Relaxed point defects in MgZn5O6 (Pmn21)

Each is one defect in a periodic cell, named by the atoms that it adds and removes. Nearby atoms may have rearranged, and its site needn't be the most stable one. Unless it was free, the lattice is the bulk crystal's, which may come from another functional.

O in place of one Mg atom (Mg7O49Zn40, charge +1, atomic moments summing to 0.9 μB), loosely relaxed in r2SCAN:
96
Lattice="0 11.0247 0 -9.749 5.5123 0 0 5.5123 11.0222" pbc="T T T"
O -0.001 2.183 0.773
Mg -9.746 16.491 0.883
O -3.21 3.161 1.035
Zn -6.392 5.124 0.986
Zn -3.131 5.15 0.976
O -3.264 8.599 1.003
O -6.537 8.673 1.036
O 0.001 8.881 0.994
Zn -3.352 10.637 0.986
Zn -6.604 10.658 0.98
O -6.485 14.11 1.001
O -0.005 5.311 1.245
Zn -1.655 2.268 1.748
O -4.742 5.879 1.746
O -1.234 5.949 1.746
O -5.001 11.396 1.748
O -8.543 11.469 1.747
O -8.01 5.749 1.801
Zn -8.097 7.787 1.751
Zn -4.896 7.903 1.765
Zn -1.566 8.18 1.786
O -1.733 11.257 1.804
Zn -4.852 13.422 1.766
Zn -8.181 13.688 1.785
Mg -4.851 5.908 3.729
O -8.139 7.884 3.743
O -1.631 7.902 3.736
Mg -4.9 11.424 3.73
O -8.122 13.412 3.736
O -1.615 13.396 3.742
O -4.893 7.885 3.768
Zn -1.639 11.362 3.777
O -4.861 13.401 3.769
Zn -8.112 16.874 3.773
Zn -1.58 5.929 3.86
Zn -8.174 11.441 3.864
Zn -0.003 3.106 4.524
O -3.224 5.152 4.464
Zn -6.525 8.647 4.509
Zn -3.276 8.66 4.515
Zn -0.002 8.666 4.526
O -6.528 10.664 4.463
O -3.299 10.653 4.496
O 0 10.659 4.54
Zn -6.478 14.173 4.515
Zn -3.226 14.16 4.51
O -6.454 16.165 4.496
O -0.003 5.133 4.576
Zn -3.257 5.151 6.501
O -3.247 8.643 6.512
O -6.499 8.653 6.516
Zn -6.491 10.661 6.501
Zn -3.253 10.662 6.496
O -9.747 14.152 6.516
O -6.501 14.155 6.514
O -3.248 14.166 6.517
Mg -9.747 16.135 6.521
Zn -6.494 16.173 6.496
O -9.748 19.655 6.534
Mg 0 5.089 6.558
O -1.628 5.883 7.238
O -8.119 11.395 7.237
O -1.625 11.398 7.236
O -8.12 16.91 7.24
Zn -4.872 7.908 7.272
Zn -1.625 7.885 7.269
O -4.871 11.402 7.269
Zn -8.124 13.397 7.27
Zn -4.875 13.421 7.272
Zn -1.63 13.395 7.273
O -4.877 16.914 7.271
Zn -8.116 18.907 7.273
Zn -1.67 5.893 9.25
Zn -8.079 11.404 9.249
Mg -4.851 11.425 9.248
Zn -1.605 11.375 9.24
Zn -8.145 16.892 9.245
Mg -4.898 16.938 9.25
O -4.879 7.893 9.29
O -1.659 7.895 9.26
O -8.093 13.408 9.261
O -4.874 13.405 9.29
O -1.605 13.379 9.294
O -8.149 18.893 9.295
O 0.001 10.457 9.744
O 0.001 5.175 9.923
Zn -3.255 8.66 10.021
O -6.457 10.647 10.011
O -3.228 10.677 10.033
Zn -6.496 14.173 10.02
Zn -3.233 14.155 10.01
Zn -0.004 14.216 10.024
O -6.523 16.19 10.039
O -3.293 16.158 10.012
Zn -6.519 19.669 10.008
Zn -0.001 8.569 10.086

O in place of one Zn atom (Mg8O49Zn39, charge +2), loosely relaxed in r2SCAN:
96
Lattice="0 11.0247 0 -9.749 5.5123 0 0 5.5123 11.0222" pbc="T T T"
O -3.215 3.134 1.047
Zn -6.488 5.158 0.984
Zn -3.249 5.166 0.985
O -9.738 8.666 0.956
O -6.522 8.651 1.042
O -3.26 8.663 1.026
O 0 8.651 1.016
Mg 0 10.616 0.972
Mg -9.746 10.652 0.97
Zn -6.499 10.678 0.985
Zn -3.26 10.671 0.986
O -6.483 14.171 1.024
Zn -1.575 2.341 1.628
Zn -8.152 7.847 1.628
O -1.616 5.89 1.734
Zn -1.629 7.889 1.744
O -8.129 11.405 1.734
Zn -8.119 13.404 1.743
O -8.138 5.889 1.762
O -4.873 5.9 1.758
Zn -4.881 7.909 1.76
O -4.874 11.411 1.757
O -1.609 11.407 1.766
Zn -4.861 13.42 1.757
Mg -4.875 5.913 3.733
Zn -1.629 5.909 3.736
Zn -1.6 11.176 3.712
Zn -8.12 11.425 3.737
Mg -4.883 11.414 3.731
Zn -8.156 16.71 3.713
O -8.489 7.861 3.758
O -4.982 7.896 3.785
O -1.684 7.946 3.756
O -4.784 13.398 3.779
O -1.177 13.377 3.756
O -8.074 13.458 3.755
O -9.732 8.452 4.302
O -3.248 5.137 4.475
Zn -3.322 8.648 4.521
Zn -6.583 8.673 4.53
O -6.51 10.641 4.476
O -0.002 10.557 4.53
O -3.264 10.674 4.491
Zn -6.441 14.166 4.521
Zn -3.224 14.204 4.546
O -6.492 16.188 4.489
O -0.001 5.488 4.585
Zn -0.005 8.503 4.575
Mg 0 5.13 6.484
Zn -3.237 5.16 6.506
O -6.534 8.63 6.506
O -3.272 8.65 6.519
Mg 0 10.616 6.51
Zn -6.51 10.665 6.501
Zn -3.251 10.666 6.508
O -3.217 14.149 6.507
O -6.476 14.166 6.518
Zn -6.501 16.181 6.507
O 0 8.633 6.564
O -0.002 14.248 6.814
O -1.627 5.894 7.263
Zn -4.898 7.904 7.273
Zn -1.65 7.88 7.273
O -8.12 11.404 7.26
O -4.881 11.4 7.255
O -1.62 11.392 7.251
Zn -8.099 13.39 7.271
Zn -4.854 13.416 7.277
Zn -1.61 13.389 7.299
O -8.132 16.909 7.251
O -4.869 16.916 7.255
Zn -8.141 18.911 7.309
Zn -8.13 11.377 9.25
Mg -4.883 11.417 9.241
Mg -4.865 16.931 9.241
Zn -1.618 5.866 9.252
O -4.877 7.889 9.284
O -1.635 7.89 9.29
Zn -1.639 11.372 9.26
O -8.108 13.4 9.287
O -4.871 13.4 9.285
O -1.642 13.379 9.318
Zn -8.108 16.885 9.259
O -8.108 18.892 9.322
O -0.001 5.135 10.033
Zn -3.257 8.655 10.028
O -3.274 10.644 10.009
O -6.496 10.66 10.015
Zn -0.003 14.143 10.011
Zn -9.744 14.178 9.951
Zn -6.49 14.17 10.026
Zn -3.256 14.172 10.034
O -9.748 16.169 10.007
O -6.474 16.16 10.007
O -3.253 16.173 10.015
Zn -6.493 19.684 10.033

O in place of one Zn atom (Mg8O49Zn39, charge -2), loosely relaxed in r2SCAN:
96
Lattice="0 11.0247 0 -9.749 5.5123 0 0 5.5123 11.0222" pbc="T T T"
O -9.676 8.623 0.912
O -0.017 8.617 0.945
O -3.238 3.102 0.956
Zn -3.236 5.121 0.987
Zn -6.496 5.153 1.013
O -6.49 8.635 1.008
O -3.233 8.651 1.02
Mg -9.725 10.594 0.959
Zn -6.491 10.642 0.996
Zn -3.205 10.657 1.032
O -6.466 14.155 1.02
Mg -9.744 16.104 0.997
Zn -1.557 2.394 1.689
O -8.135 5.845 1.725
O -1.593 5.82 1.733
O -8.124 11.375 1.726
Zn -8.136 13.398 1.704
O -4.849 5.883 1.757
Zn -1.608 7.833 1.756
Zn -8.132 7.89 1.842
Zn -4.864 7.915 1.772
O -4.857 11.385 1.758
O -1.582 11.438 1.798
Zn -4.843 13.408 1.761
O -1.514 3.231 3.448
Mg -4.88 5.958 3.742
O -1.672 7.886 3.713
Zn -8.095 11.399 3.747
Mg -4.85 11.415 3.74
O -8.036 13.451 3.678
Zn -1.598 5.688 3.752
O -8.044 7.826 3.755
O -4.876 7.922 3.77
Zn -1.554 11.314 3.797
O -4.836 13.39 3.767
Zn -8.148 16.924 3.785
Zn -6.551 8.648 4.519
Zn -3.235 8.635 4.506
O -3.255 10.635 4.49
O -6.459 10.666 4.496
O -1.573 13.15 4.521
Zn -9.733 13.881 4.532
Zn -6.473 14.202 4.468
O -9.701 15.99 4.469
O -6.46 16.181 4.503
O -3.312 5.212 4.561
Zn -3.293 14.219 4.584
O -9.714 11.314 4.7
Mg -9.724 16.119 6.427
Zn -3.241 5.188 6.544
O -6.471 8.645 6.543
O -3.234 8.654 6.533
Mg -9.723 10.636 6.484
Zn -6.489 10.65 6.497
Zn -3.228 10.672 6.486
O -9.724 14.15 6.545
O -6.486 14.163 6.495
Zn -6.492 16.183 6.494
O -3.292 14.218 6.614
O -9.717 19.856 7.062
Zn -1.605 7.869 7.237
O -1.581 11.396 7.204
Zn -8.095 13.367 7.227
Zn -1.597 13.422 7.151
O -8.132 16.901 7.238
O -1.61 5.896 7.278
Zn -4.855 7.907 7.278
O -8.082 11.394 7.279
O -4.855 11.395 7.271
Zn -4.891 13.416 7.289
O -4.888 16.922 7.304
Zn -8.117 18.918 7.266
Zn -1.612 5.862 9.25
Mg -4.859 11.417 9.247
Zn -1.613 11.405 9.213
O -8.087 13.394 9.243
Zn -8.105 16.891 9.247
O -4.853 7.888 9.292
O -1.606 7.888 9.259
Zn -8.113 11.368 9.26
O -4.877 13.386 9.303
O -1.668 13.375 9.287
Mg -4.859 16.939 9.271
O -8.065 18.87 9.343
Zn -0.002 14.161 9.88
Zn -3.217 8.661 9.985
O -9.744 10.667 10.046
O -6.464 10.658 10.016
O -3.243 10.657 9.991
Zn -9.713 14.145 9.959
Zn -6.499 14.15 10.039
Zn -3.245 14.165 10.03
O -9.744 16.163 9.993
O -6.468 16.157 10.007
O -3.248 16.182 10.044
Zn -6.475 19.681 10.04

O in place of one Zn atom (Mg8O49Zn39, charge +1, atomic moments summing to 0.9 μB), loosely relaxed in r2SCAN:
96
Lattice="0 11.0247 0 -9.749 5.5123 0 0 5.5123 11.0222" pbc="T T T"
Zn -6.488 5.158 0.985
Zn -3.248 5.166 0.986
O -9.742 8.671 0.959
O -6.523 8.651 1.045
O -3.266 8.663 1.029
O -0.001 8.655 1.018
Mg 0 10.615 0.972
Mg -9.747 10.652 0.964
Zn -6.501 10.678 0.984
Zn -3.26 10.669 0.985
O -6.48 14.176 1.028
O -3.217 3.136 1.051
Zn -1.577 2.34 1.627
Zn -8.158 7.853 1.631
O -1.613 5.89 1.731
Zn -1.629 7.893 1.742
O -8.132 11.406 1.73
Zn -8.12 13.408 1.739
O -8.139 5.891 1.76
O -4.872 5.898 1.761
Zn -4.884 7.909 1.763
O -4.875 11.41 1.759
O -1.609 11.404 1.765
Zn -4.862 13.419 1.759
Mg -4.872 5.915 3.733
Zn -1.629 5.915 3.733
Zn -1.594 11.187 3.717
Zn -8.121 11.432 3.734
Mg -4.884 11.415 3.732
O -8.071 13.467 3.749
Zn -8.157 16.715 3.717
O -8.486 7.853 3.756
O -4.987 7.897 3.788
O -1.689 7.951 3.751
O -4.778 13.398 3.784
O -1.195 13.366 3.756
O -9.738 8.446 4.303
O -3.247 5.131 4.471
Zn -6.597 8.669 4.529
Zn -3.322 8.651 4.52
O -6.509 10.639 4.473
O 0.001 10.554 4.53
O -3.264 10.679 4.489
Zn -6.438 14.167 4.518
Zn -3.203 14.193 4.537
O -6.488 16.191 4.487
O -0.001 5.52 4.6
Zn -0.005 8.496 4.571
Zn -3.236 5.155 6.503
O -6.535 8.626 6.502
O -3.274 8.649 6.518
Mg -9.747 10.648 6.485
Zn -6.508 10.66 6.502
Zn -3.247 10.663 6.508
O -3.212 14.142 6.5
O -6.472 14.162 6.516
Mg -9.747 16.114 6.508
Zn -6.501 16.176 6.506
O 0.001 8.625 6.565
O 0.001 14.252 6.816
O -1.613 11.387 7.248
O -8.134 16.901 7.248
O -1.626 5.887 7.263
Zn -4.898 7.902 7.273
Zn -1.651 7.878 7.274
O -8.117 11.398 7.263
O -4.878 11.396 7.257
Zn -8.096 13.389 7.271
Zn -4.851 13.414 7.273
Zn -1.611 13.387 7.307
O -4.867 16.908 7.256
Zn -8.136 18.903 7.312
Mg -4.884 11.419 9.241
Mg -4.866 16.932 9.24
Zn -1.619 5.869 9.253
O -4.878 7.886 9.286
O -1.64 7.89 9.292
Zn -8.13 11.38 9.252
Zn -1.641 11.375 9.26
O -8.108 13.402 9.289
O -4.871 13.398 9.284
O -1.645 13.38 9.32
Zn -8.11 16.887 9.258
O -8.108 18.893 9.324
Zn -9.746 14.178 9.949
O -0.001 5.142 10.036
Zn -3.258 8.657 10.028
O -3.278 10.648 10.01
O -6.493 10.663 10.016
O -0.001 10.662 10.007
Zn -0.002 14.146 10.008
Zn -6.491 14.169 10.026
Zn -3.257 14.172 10.034
O -6.473 16.161 10.008
O -3.257 16.177 10.016
Zn -6.494 19.684 10.034

O in place of one Zn atom (Mg8O49Zn39, charge -1, atomic moments summing to 0.9 μB), loosely relaxed in r2SCAN:
96
Lattice="0 11.0247 0 -9.749 5.5123 0 0 5.5123 11.0222" pbc="T T T"
O -9.675 8.642 0.928
O -3.218 3.117 0.992
Zn -3.232 5.146 0.99
Zn -6.493 5.163 1.004
O -6.483 8.648 1.006
O -3.238 8.657 1.018
Mg -9.724 10.618 0.969
Zn -6.486 10.654 0.992
Zn -3.236 10.656 0.995
O -9.74 14.137 0.976
O -6.46 14.164 1.02
Mg -9.713 16.105 0.988
Zn -1.546 2.322 1.534
O -8.126 5.863 1.733
O -1.595 5.855 1.738
Zn -1.607 7.865 1.735
O -8.115 11.381 1.728
Zn -8.11 13.392 1.724
O -4.848 5.889 1.763
Zn -8.109 7.906 1.835
Zn -4.868 7.917 1.77
O -4.852 11.402 1.761
O -1.582 11.402 1.773
Zn -4.846 13.415 1.758
O -1.505 3.045 3.468
Mg -4.884 5.961 3.742
O -1.66 7.956 3.716
Zn -1.556 11.12 3.726
Zn -8.093 11.37 3.747
Mg -4.853 11.418 3.739
O -8.044 13.428 3.702
Zn -1.616 5.868 3.753
O -8.077 7.846 3.754
O -4.882 7.921 3.773
O -4.823 13.398 3.774
Zn -8.124 16.94 3.784
O -1.635 13.097 4.42
O -3.283 5.221 4.546
Zn -3.262 8.636 4.526
Zn -6.564 8.65 4.517
O -3.255 10.647 4.497
O -6.451 10.665 4.499
Zn -9.711 13.929 4.55
Zn -6.485 14.195 4.477
O -9.681 16.014 4.493
O -6.454 16.174 4.504
O -9.73 11.21 4.65
Zn -3.397 14.295 4.658
O -6.476 8.648 6.538
O -3.232 8.649 6.539
Mg -9.723 10.614 6.458
Zn -6.491 10.652 6.5
Zn -3.227 10.665 6.506
O -6.484 14.16 6.499
Mg -9.721 16.126 6.46
Zn -6.492 16.181 6.5
Zn -3.22 5.214 6.565
O -9.731 14.153 6.553
O -3.278 14.217 6.618
O -9.742 19.786 6.87
O -1.588 11.389 7.231
Zn -8.097 13.364 7.232
Zn -1.606 13.408 7.24
O -8.122 16.902 7.247
Zn -8.131 18.92 7.244
O -1.585 5.899 7.282
Zn -4.866 7.911 7.278
Zn -1.605 7.878 7.272
O -8.098 11.385 7.27
O -4.854 11.398 7.272
Zn -4.897 13.411 7.3
O -4.877 16.923 7.292
Zn -1.613 11.393 9.244
O -8.088 13.391 9.248
Zn -1.599 5.861 9.256
O -4.856 7.887 9.295
O -1.606 7.889 9.295
Zn -8.112 11.364 9.252
Mg -4.863 11.417 9.25
O -4.873 13.387 9.305
O -1.651 13.377 9.314
Zn -8.094 16.909 9.251
Mg -4.862 16.939 9.261
O -8.079 18.894 9.316
Zn -9.74 19.66 9.947
Zn -3.232 8.666 9.992
O -9.736 10.654 10.045
O -6.467 10.658 10.016
O -3.25 10.656 10.005
Zn -9.699 14.166 9.956
Zn -6.5 14.155 10.036
Zn -3.249 14.165 10.029
O -9.733 16.174 10.007
O -6.466 16.163 10.008
O -3.245 16.181 10.022
Zn -6.482 19.683 10.034

Mg in place of one O atom (Mg9O47Zn40, charge +2), loosely relaxed in r2SCAN:
96
Lattice="0 11.0247 0 -9.749 5.5123 0 0 5.5123 11.0222" pbc="T T T"
Mg -9.747 11.861 0.517
O -0.002 8.358 0.924
Mg -0.002 10.444 0.931
O -3.102 3.043 1.015
Zn -6.439 5.136 0.961
Zn -3.147 5.071 1.026
O -6.645 8.551 1.012
O -3.308 8.61 1.011
Zn -6.608 10.58 1.028
Zn -3.313 10.646 0.965
O -6.441 14.126 1.011
Zn -1.371 2.235 1.509
Zn -8.375 7.747 1.51
O -8.152 5.762 1.677
O -4.803 5.842 1.735
Zn -4.971 7.866 1.716
O -1.6 11.275 1.681
O -4.951 11.353 1.737
Zn -4.778 13.377 1.713
O -1.445 5.789 1.801
O -8.309 11.298 1.803
Zn -1.748 7.95 1.854
Zn -8.003 13.469 1.853
Mg -0.007 4.473 2.44
O -8.203 7.968 3.603
O -1.54 13.491 3.599
Mg -4.878 5.905 3.716
O -4.902 7.885 3.735
Mg -4.874 11.419 3.718
Zn -1.641 11.419 3.675
O -4.846 13.4 3.733
Zn -8.108 16.925 3.674
O -1.635 7.959 3.794
O -8.115 13.466 3.792
Zn -1.703 6.024 3.934
Zn -8.046 11.528 3.924
O -0.002 5.066 4.381
Zn -6.551 8.642 4.449
Zn -3.197 14.158 4.443
O -3.276 5.142 4.505
Zn -3.324 8.691 4.521
O -6.474 10.651 4.506
O -3.247 10.687 4.468
O -0.001 10.733 4.481
Zn -9.747 14.235 4.527
Zn -6.427 14.198 4.521
O -6.504 16.194 4.468
Zn -9.744 8.354 4.705
Zn -3.256 5.116 6.532
O -6.512 8.613 6.477
O -3.245 8.64 6.517
Mg -9.748 10.61 6.454
Zn -6.493 10.628 6.533
Zn -3.259 10.656 6.478
O -6.501 14.149 6.518
O -3.233 14.125 6.471
O -9.746 14.176 6.504
Mg -9.748 16.146 6.462
Zn -6.488 16.166 6.478
O -9.747 19.649 6.604
O -1.601 5.883 7.218
O -8.147 11.395 7.221
O -1.612 11.37 7.219
O -8.133 16.882 7.22
Zn -4.872 7.878 7.254
Zn -1.608 7.904 7.288
O -4.867 11.375 7.272
Zn -8.138 13.415 7.295
Zn -4.871 13.39 7.251
Zn -1.674 13.357 7.307
O -4.88 16.887 7.273
Zn -8.072 18.869 7.311
Zn -1.63 5.898 9.248
Zn -1.67 11.23 9.175
Zn -8.121 11.408 9.249
Zn -8.081 16.739 9.175
O -4.871 7.853 9.277
O -1.56 7.904 9.312
Mg -4.87 11.383 9.254
O -1.632 13.286 9.326
O -8.191 13.414 9.318
O -4.879 13.366 9.274
Mg -4.882 16.895 9.256
O -8.122 18.797 9.328
Zn -0.002 14.194 9.781
O -0.002 5.087 9.988
Zn -3.243 8.603 10.015
O -6.504 10.617 9.985
O -3.266 10.609 10.045
O -0.002 10.634 10.042
Zn -6.506 14.114 10.015
Zn -3.257 14.127 10.017
O -6.486 16.12 10.046
O -3.246 16.13 9.987
Zn -6.495 19.638 10.017
Zn -0.002 8.625 10.313

Mg in place of one O atom (Mg9O47Zn40, charge +4), loosely relaxed in r2SCAN:
96
Lattice="0 11.0247 0 -9.749 5.5123 0 0 5.5123 11.0222" pbc="T T T"
Mg 0 10.45 0.905
O -3.256 3.133 1.028
Zn -6.49 5.056 0.989
Zn -3.269 5.161 1.031
O -6.491 8.643 1.028
O -3.204 8.578 1.013
Zn -3.258 10.571 0.989
Zn -6.479 10.672 1.031
O -6.544 14.087 1.013
O 0.001 8.479 1.106
Mg 0.001 5.09 1.166
O -8.173 5.767 1.742
O -1.574 11.284 1.741
O -1.616 5.832 1.787
O -4.912 5.859 1.763
Zn -4.821 7.871 1.766
O -8.13 11.344 1.788
O -4.837 11.371 1.763
Zn -4.925 13.383 1.766
Zn -7.715 7.604 1.94
Zn -1.668 7.892 1.945
Zn -2.03 13.121 1.939
Zn -8.08 13.405 1.947
Mg -4.881 5.848 3.75
Mg -4.87 11.361 3.749
Zn -1.678 5.805 3.813
O -8.132 7.778 3.834
O -4.899 7.828 3.764
Zn -1.613 11.22 3.782
Zn -8.073 11.317 3.813
O -4.852 13.34 3.765
O -1.617 13.293 3.834
Zn -8.138 16.729 3.783
O -1.648 7.799 3.899
O -8.103 13.31 3.901
O -0.001 5.032 4.47
O -3.286 5.077 4.544
Zn -9.747 8.588 4.498
O -0.002 10.522 4.535
O -6.465 10.588 4.543
O -3.268 10.585 4.503
O -6.483 16.095 4.503
Zn 0 8.519 4.599
Zn -6.476 8.603 4.565
Zn -3.306 8.584 4.562
Zn -6.444 14.095 4.566
Zn -3.273 14.117 4.562
Mg -9.748 10.733 6.418
Mg 0.001 10.537 6.48
Zn -3.309 10.61 6.493
Zn -6.44 16.122 6.493
Zn -3.252 5.122 6.553
O -6.51 8.615 6.562
O -3.295 8.615 6.562
O 0.001 8.585 6.64
Zn -6.496 10.634 6.552
O -6.453 14.127 6.565
O -3.238 14.127 6.56
O -9.746 19.756 6.788
Zn -1.689 7.833 7.231
O -1.607 11.303 7.241
Zn -1.684 13.247 7.165
Zn -8.06 13.348 7.235
O -8.14 16.816 7.241
Zn -8.06 18.762 7.178
O -1.606 5.856 7.298
Zn -4.897 7.863 7.326
O -8.14 11.37 7.297
O -4.874 11.37 7.314
Zn -4.851 13.375 7.326
O -4.874 16.883 7.314
Zn -0.004 14.71 8.758
Zn -1.767 11.27 9.168
Zn -7.987 16.778 9.168
Zn -1.675 5.984 9.311
O -4.943 7.847 9.339
O -1.646 7.988 9.311
Mg -4.907 11.382 9.285
Zn -8.076 11.496 9.31
O -1.468 13.341 9.314
O -4.81 13.359 9.339
O -8.107 13.5 9.314
Mg -4.845 16.895 9.285
O -8.286 18.854 9.316
Zn -0.002 8.848 9.564
O -0.001 5.168 9.951
Zn -3.338 8.642 10.035
O -6.528 10.612 10.019
Zn -3.156 14.122 10.021
Zn -6.414 14.155 10.035
O -3.223 16.126 10.019
Zn -6.596 19.633 10.021
O -3.293 10.632 10.06
O -6.459 16.145 10.06
O -0.002 10.781 10.195
Mg -0.002 12.88 10.566

Mg in place of one O atom (Mg9O47Zn40, charge +3, atomic moments summing to 0.5 μB), loosely relaxed in r2SCAN:
96
Lattice="0 11.0247 0 -9.749 5.5123 0 0 5.5123 11.0222" pbc="T T T"
Mg 0 10.463 0.896
Zn -6.495 5.104 0.991
Zn -3.249 5.141 1.032
O -3.245 8.602 1.04
Zn -3.253 10.615 0.993
Zn -6.499 10.652 1.032
O -6.503 14.116 1.04
O -3.193 3.11 1.064
O 0 8.503 1.103
O -6.556 8.62 1.062
Mg -9.747 10.427 1.205
O -8.18 5.807 1.713
O -1.581 5.852 1.743
O -1.567 11.319 1.714
O -8.164 11.366 1.744
Zn -1.683 2.234 1.825
O -4.888 5.858 1.757
Zn -8.066 7.746 1.825
Zn -4.886 7.873 1.776
O -4.86 11.369 1.757
Zn -4.863 13.385 1.776
Zn -1.679 7.899 1.917
Zn -8.069 13.413 1.918
Mg -4.882 5.849 3.74
Zn -1.622 11.267 3.743
Mg -4.869 11.362 3.74
Zn -8.128 16.777 3.741
Zn -1.665 5.814 3.773
O -8.145 7.8 3.818
O -4.89 7.825 3.78
Zn -8.085 11.327 3.774
O -4.863 13.338 3.78
O -1.606 13.314 3.819
O -1.648 7.806 3.877
O -8.106 13.319 3.878
Zn 0 3.094 4.494
O -3.275 5.076 4.512
O -0.001 5.05 4.49
Zn -6.492 8.599 4.527
O -6.476 10.588 4.512
O -3.26 10.592 4.497
O -0.001 10.554 4.505
Zn -3.259 14.111 4.526
O -6.491 16.104 4.497
Zn -0.003 8.545 4.568
Zn -3.296 8.589 4.563
Zn -6.457 14.1 4.565
Mg 0.001 5.216 6.444
Zn -3.25 5.129 6.517
O -6.509 8.617 6.548
Zn -6.498 10.642 6.517
Zn -3.296 10.623 6.487
Mg 0.001 10.551 6.459
O -3.239 14.128 6.547
Zn -6.452 16.135 6.486
O -3.286 8.627 6.57
O 0 8.597 6.594
O -6.462 14.139 6.572
O -9.747 19.762 6.844
O -1.602 11.313 7.247
Zn -1.693 13.259 7.204
O -8.145 16.824 7.247
Zn -8.054 18.771 7.205
O -1.619 5.879 7.28
Zn -4.891 7.873 7.329
Zn -1.666 7.871 7.264
O -8.128 11.392 7.28
O -4.876 11.374 7.297
Zn -8.083 13.385 7.265
Zn -4.857 13.384 7.329
O -4.872 16.887 7.297
Zn -0.001 14.642 8.838
Zn -1.735 11.21 9.181
Zn -8.015 16.721 9.181
Zn -1.681 5.96 9.289
O -4.934 7.832 9.344
O -1.643 7.963 9.325
Mg -4.898 11.365 9.273
Zn -8.068 11.472 9.29
O -4.816 13.344 9.344
O -8.11 13.475 9.326
Mg -4.851 16.877 9.273
O -1.467 13.3 9.37
O -8.283 18.812 9.369
O 0 5.167 9.939
Zn -0.002 8.718 9.872
O -6.521 10.595 10.01
O -3.228 16.108 10.011
Zn -3.33 8.61 10.081
O -3.293 10.606 10.052
Zn -6.421 14.122 10.081
Zn -3.164 14.101 10.051
O -6.457 16.118 10.052
Zn -6.585 19.613 10.052
O 0 10.74 10.202
Mg 0 12.778 10.65

Zn in place of one O atom (Mg8O47Zn41, charge +2), relaxed in r2SCAN:
96
Lattice="0 11.0247 0 -9.749 5.5123 0 0 5.5123 11.0222" pbc="T T T"
O -9.747 8.649 0.939
O -3.233 8.618 0.924
O -6.511 14.129 0.922
O -3.242 3.123 0.956
Zn -6.478 5.118 1.013
Zn -3.225 5.136 0.998
O -6.502 8.635 0.957
Mg -9.747 10.621 0.974
Zn -6.518 10.648 0.999
Zn -3.265 10.631 1.013
Mg -9.747 16.109 0.955
O -9.746 14.126 1.072
Zn -1.615 2.366 1.706
O -8.139 5.872 1.703
Zn -8.13 7.878 1.705
Zn -4.872 7.88 1.696
O -1.605 11.385 1.704
Zn -4.872 13.394 1.696
O -1.589 5.843 1.791
O -4.854 5.866 1.752
Zn -1.679 7.85 1.77
O -8.154 11.354 1.791
O -4.888 11.379 1.752
Zn -8.065 13.361 1.768
Mg -4.831 5.93 3.735
O -8.156 7.943 3.732
O -4.873 7.913 3.711
Mg -4.915 11.443 3.735
Zn -1.639 11.413 3.729
O -4.875 13.426 3.71
O -1.591 13.453 3.733
Zn -8.108 16.926 3.728
Zn -1.497 5.864 3.775
O -1.625 7.884 3.754
Zn -8.249 11.376 3.774
O -8.119 13.397 3.751
Zn -6.489 8.699 4.416
Zn -9.746 14.192 4.424
Zn -3.258 14.211 4.417
Zn 0.001 3.169 4.511
O -3.18 5.19 4.494
Zn -3.254 8.669 4.461
O -6.566 10.701 4.494
O -3.278 10.678 4.48
Zn -6.493 14.183 4.462
O -9.747 16.189 4.487
O -6.468 16.193 4.481
Zn -9.747 11.167 5.794
O -6.481 8.623 6.439
O -3.264 14.135 6.44
Zn -3.18 5.119 6.504
O -3.224 8.599 6.478
Zn -6.565 10.631 6.504
Zn -3.298 10.618 6.485
O -9.746 14.074 6.457
O -6.519 14.111 6.479
Mg -9.746 16.063 6.458
Zn -6.446 16.13 6.485
O -9.748 19.7 6.494
Zn -1.678 13.274 7.067
Zn -8.068 18.786 7.062
Zn -1.621 7.834 7.224
Zn -4.866 7.883 7.213
O -1.617 11.329 7.206
Zn -8.123 13.347 7.226
Zn -4.879 13.395 7.214
O -8.126 16.841 7.206
O -1.422 5.729 7.259
O -8.323 11.242 7.26
O -4.924 11.37 7.255
O -4.82 16.883 7.256
Mg -9.744 9.907 8.04
O -1.544 13.544 9.106
O -8.208 19.059 9.103
O -4.894 7.927 9.226
O -1.627 7.966 9.222
Zn -1.637 11.443 9.194
Mg -4.861 11.458 9.239
O -4.855 13.439 9.227
O -8.121 13.48 9.223
Zn -8.111 16.956 9.193
Mg -4.887 16.971 9.24
Zn -1.692 6.047 9.445
Zn -8.058 11.561 9.448
O -0.001 5.106 9.92
Zn -6.538 8.691 9.93
Zn -3.211 14.203 9.932
Zn -3.287 8.721 9.976
Zn 0 8.747 9.968
O -6.472 10.695 10.006
O -3.233 10.723 9.999
O 0.001 10.778 10.015
Zn -6.459 14.235 9.977
O -6.516 16.237 10
O -3.278 16.207 10.006
Zn -0.001 13.851 10.225
